Relaxed structures: Ti6BP2

One point defect at a time was put into Ti6BP2: P vacancy; Ti vacancy (12-fold site); H interstitial. The perfect cell has 27 atoms. Its lattice was held, and the atoms relaxed.

Ti6BP2 (P-62m), relaxed in r2SCAN+D3(BJ)-ATM:
{"group": "P-62m", "cell": {"a": 6.542, "c": 3.352}, "sites": [["B", "1b", 0, 0, 0.5], ["P", "2c", "1/3", "2/3", 0], ["Ti", "3f", 0, 0.759, 0], ["Ti", "3g", 0, 0.4051, 0.5]]}

A neutral P vacancy in Ti6BP2 (P-62m), 27-atom cell, relaxed in r2SCAN:
{"group": "R3", "cell": {"a": 11.37, "c": 10.102}, "sites": [["B", "9b", 0.0023, 0.6685, 0.3334], ["P", "3a", 0, 0, 0.1704], ["P", "3a", 0, 0, 0.8279], ["P", "9b", 0.0003, 0.3325, 0.5002], ["Ti", "9b", 0.0763, 0.8324, 0.5008], ["Ti", "9b", 0.0781, 0.826, 0.8335], ["Ti", "9b", 0.0796, 0.5857, 0.8327], ["Ti", "9b", 0.1942, 0.4622, 0.3398], ["Ti", "9b", 0.1956, 0.4642, 0.9942], ["Ti", "9b", 0.1975, 0.4666, 0.6661]]}

A neutral P vacancy in Ti6BP2 (P-62m), 27-atom cell, relaxed in PBEsol:
{"group": "R3", "cell": {"a": 11.296, "c": 9.982}, "sites": [["B", "9b", 0.003, 0.6689, 0.0001], ["P", "3a", 0, 0, 0.4949], ["P", "3a", 0, 0, 0.8364], ["P", "9b", 0.0002, 0.3321, 0.1669], ["Ti", "9b", 0.0759, 0.834, 0.1675], ["Ti", "9b", 0.0783, 0.8264, 0.5005], ["Ti", "9b", 0.0799, 0.5857, 0.499], ["Ti", "9b", 0.1941, 0.4622, 0.0069], ["Ti", "9b", 0.1955, 0.4645, 0.6605], ["Ti", "9b", 0.1974, 0.4664, 0.3326]]}

A neutral P vacancy in Ti6BP2 (P-62m), 27-atom cell, relaxed in r2SCAN+D3(BJ)-ATM:
{"group": "R3", "cell": {"a": 11.331, "c": 10.056}, "sites": [["B", "9b", 0.0025, 0.6686, 0.0001], ["P", "3a", 0, 0, 0.4947], ["P", "3a", 0, 0, 0.8369], ["P", "9b", 0.0004, 0.3325, 0.1669], ["Ti", "9b", 0.0762, 0.833, 0.1674], ["Ti", "9b", 0.0781, 0.8261, 0.5003], ["Ti", "9b", 0.0796, 0.5857, 0.4992], ["Ti", "9b", 0.1943, 0.4625, 0.0065], ["Ti", "9b", 0.1957, 0.4645, 0.6609], ["Ti", "9b", 0.1974, 0.4665, 0.3327]]}

A neutral Ti vacancy (12-fold site) in Ti6BP2 (P-62m), 27-atom cell, relaxed in r2SCAN:
26
Lattice="-3.2823 5.6851 3.3674 -3.2823 -5.6851 3.3674 6.5646 0 3.3674" pbc="T T T"
B 0.028 0 0.045
Ti 0.797 -1.385 1.684
Ti -1.563 0 1.712
Ti 0.797 1.385 1.684
Ti 2.694 0 3.343
Ti -1.34 -2.315 3.363
B 0.033 0 3.369
Ti -1.34 2.315 3.363
P 3.28 -1.904 5.037
Ti 0.791 -1.378 5.048
Ti -1.569 0 5.01
Ti 0.791 1.378 5.048
P 3.28 1.904 5.037
P 0.022 -3.81 5.057
P -3.299 -1.877 5.058
P -3.299 1.877 5.058
P 0.022 3.81 5.057
Ti -1.341 -2.278 6.723
B 0.01 0 6.69
Ti 2.641 0 6.728
Ti -1.341 2.278 6.723
Ti 1.947 -3.384 6.767
Ti -3.904 0 6.759
Ti 1.947 3.384 6.767
Ti 0.752 -1.355 8.418
Ti 0.752 1.355 8.418

A neutral Ti vacancy (12-fold site) in Ti6BP2 (P-62m), 27-atom cell, relaxed in PBEsol:
26
Lattice="-3.2607 5.6478 3.3274 -3.2607 -5.6478 3.3274 6.5215 0 3.3274" pbc="T T T"
B 0.028 0 0.041
Ti 0.795 -1.38 1.663
Ti -1.557 0 1.686
Ti 0.795 1.38 1.663
Ti -1.331 -2.301 3.324
B 0.032 0 3.33
Ti 2.671 0 3.31
Ti -1.331 2.301 3.324
P 0.024 -3.791 4.998
P -3.279 -1.868 4.999
P 3.26 -1.889 4.976
Ti 0.787 -1.377 4.991
Ti -1.565 0 4.957
Ti 0.787 1.377 4.991
P -3.279 1.868 4.999
P 3.26 1.889 4.976
P 0.024 3.791 4.998
Ti -1.331 -2.268 6.643
B 0.007 0 6.612
Ti 2.626 0 6.647
Ti -1.331 2.268 6.643
Ti 1.935 -3.359 6.684
Ti -3.879 0 6.674
Ti 1.935 3.359 6.684
Ti 0.747 -1.351 8.316
Ti 0.747 1.351 8.316

A neutral Ti vacancy (12-fold site) in Ti6BP2 (P-62m), 27-atom cell, relaxed in r2SCAN+D3(BJ)-ATM:
26
Lattice="-3.2709 5.6654 3.3521 -3.2709 -5.6654 3.3521 6.5418 0 3.3521" pbc="T T T"
B 0.023 0 0.041
Ti 0.795 -1.382 1.675
Ti -1.559 0 1.704
Ti 0.795 1.382 1.675
Ti -1.335 -2.308 3.348
Ti 2.686 0 3.328
Ti -1.335 2.308 3.348
B 0.034 0 3.353
P 0.026 -3.801 5.034
P -3.288 -1.872 5.035
P 3.269 -1.897 5.014
Ti 0.788 -1.375 5.026
Ti -1.566 0 4.988
Ti 0.788 1.375 5.026
P -3.288 1.872 5.035
P 3.269 1.897 5.014
P 0.026 3.801 5.034
Ti 1.94 -3.373 6.735
Ti -1.337 -2.27 6.693
Ti -3.887 0 6.728
B 0.003 0 6.662
Ti 2.632 0 6.697
Ti -1.337 2.27 6.693
Ti 1.94 3.373 6.735
Ti 0.749 -1.352 8.379
Ti 0.749 1.352 8.379

A neutral H interstitial in Ti6BP2 (P-62m), 27-atom cell, relaxed in r2SCAN:
28
Lattice="-3.2823 5.6851 3.3674 -3.2823 -5.6851 3.3674 6.5646 0 3.3674" pbc="T T T"
Ti 0.79 -1.364 1.667
Ti -1.58 0.007 1.68
Ti 0.796 1.37 1.681
Ti -1.337 -2.313 3.373
H 1.483 -1.579 3.366
Ti 2.673 -0.012 3.365
B -0.05 0.059 3.367
Ti -1.329 2.308 3.365
P -3.277 1.895 5.047
P 0.043 3.781 5.008
P 0.006 -3.794 5.054
P -3.28 -1.895 5.053
P 3.323 -1.904 5.092
Ti 0.792 -1.365 5.068
Ti -1.58 0.002 5.056
Ti 0.798 1.365 5.052
P 3.287 1.895 5.052
Ti 1.955 -3.38 6.738
Ti -1.316 -2.307 6.732
Ti -3.901 0.001 6.734
B 0.001 0.002 6.739
Ti 2.662 -0.002 6.738
Ti -1.317 2.298 6.734
Ti 1.95 3.383 6.733
Ti 0.793 -1.368 8.419
Ti -1.575 0.007 8.419
Ti 0.797 1.363 8.421
B 0 0.001 10.099

A neutral H interstitial in Ti6BP2 (P-62m), 27-atom cell, relaxed in PBEsol:
28
Lattice="-3.2607 5.6478 3.3274 -3.2607 -5.6478 3.3274 6.5215 0 3.3274" pbc="T T T"
Ti 0.785 -1.361 1.639
Ti -1.575 0.007 1.66
Ti 0.794 1.365 1.661
Ti -1.326 -2.301 3.333
H 1.481 -1.556 3.326
B -0.041 0.047 3.326
Ti 2.661 -0.012 3.326
Ti -1.322 2.295 3.324
P 0.037 3.757 4.949
P 0.007 -3.77 4.995
P -3.258 -1.882 4.993
P 3.297 -1.891 5.031
Ti 0.787 -1.361 5.015
Ti -1.575 0.002 4.994
Ti 0.795 1.361 4.991
P -3.255 1.881 4.986
P 3.264 1.882 4.993
B 3.259 -5.644 6.651
Ti 1.941 -3.355 6.658
Ti -1.31 -2.295 6.652
Ti -3.871 0.002 6.653
B -0.001 0.005 6.66
Ti 2.648 -0.002 6.658
Ti -1.308 2.286 6.654
Ti 1.932 3.357 6.653
Ti 0.789 -1.364 8.319
Ti -1.571 0.007 8.318
Ti 0.794 1.36 8.321

A neutral H interstitial in Ti6BP2 (P-62m), 27-atom cell, relaxed in r2SCAN+D3(BJ)-ATM:
28
Lattice="-3.2709 5.6654 3.3521 -3.2709 -5.6654 3.3521 6.5418 0 3.3521" pbc="T T T"
Ti 0.788 -1.361 1.658
Ti -1.576 0.007 1.672
Ti 0.794 1.367 1.673
Ti 2.665 -0.011 3.35
Ti -1.325 2.301 3.349
Ti -1.332 -2.305 3.357
H 1.48 -1.572 3.351
B -0.048 0.057 3.352
P 0.006 -3.781 5.031
P -3.269 -1.888 5.03
Ti 0.789 -1.361 5.046
Ti -1.577 0.002 5.033
Ti 0.796 1.361 5.029
P -3.265 1.888 5.024
P 3.275 1.888 5.03
P 0.041 3.768 4.985
P 3.311 -1.897 5.069
Ti 1.948 -3.367 6.707
Ti -1.312 -2.299 6.701
Ti -3.886 0.002 6.703
B 0.001 0.002 6.709
Ti 2.654 -0.001 6.707
Ti -1.313 2.29 6.703
Ti 1.942 3.37 6.702
Ti 0.791 -1.365 8.381
Ti -1.572 0.007 8.38
Ti 0.795 1.36 8.383
B -0.001 0.002 10.053
